Relaxed structures from a DFT study of the gas-phase reaction CoCp(CO) + HOSiH2OSiH2OH → CoH(OSiH2OSiH2OH)Cp(CO); second reactant: a molecular model of a pair of neighbouring silanols, surface modeled: silica

They can include metastable forms and fragments. Learned potentials proposed many of the starting structures.

A free molecule (6 C, 1 Co, 11 H, 4 O and 2 Si atoms, singlet), relaxed in ωB97X-D3(BJ):
24
pbc="F F F"
Co -0.538 -1.172 0.043
C 0.688 -2.632 -0.712
H 0.441 -3.692 -0.749
C 1.353 -1.963 0.359
H 1.668 -2.413 1.299
C 1.45 -0.59 0.014
H 1.855 0.204 0.641
C 0.926 -0.422 -1.316
H 0.833 0.527 -1.845
C 0.467 -1.671 -1.765
H -0.02 -1.872 -2.719
C -2.169 -1.842 -0.24
O -3.215 -2.257 -0.364
H -0.777 -1.645 1.383
O -1.351 0.473 0.506
Si -0.861 1.32 1.792
H -0.219 0.481 2.84
H -2.007 2.067 2.374
O 0.279 2.43 1.331
Si 0.524 3.098 -0.145
H 1.898 2.724 -0.588
H 0.423 4.574 -0.072
O -0.583 2.524 -1.214
H -1.064 1.749 -0.853

The reactants' complex (6 C, 1 Co, 11 H, 4 O and 2 Si atoms, triplet), relaxed in ωB97X-D3(BJ):
24
pbc="F F F"
Co 0.35 0.71 1.011
C -1.391 -0.548 0.481
H -1.691 -0.812 -0.533
C -0.537 -1.321 1.328
H -0.088 -2.283 1.08
C -0.474 -0.665 2.592
H 0.097 -1.003 3.457
C -1.25 0.522 2.519
H -1.406 1.236 3.327
C -1.826 0.591 1.212
H -2.499 1.367 0.847
C 2.036 0.85 1.682
O 3.025 0.821 2.256
O 0.6 1.789 -0.928
H 1.541 1.921 -1.091
Si -0.326 1.374 -2.256
H 0.05 2.277 -3.368
H -1.725 1.56 -1.832
O -0.052 -0.156 -2.713
Si 0.777 -1.516 -2.302
H -0.213 -2.511 -1.826
H 1.497 -1.988 -3.502
O 1.916 -1.204 -1.168
H 1.588 -1.013 -0.274
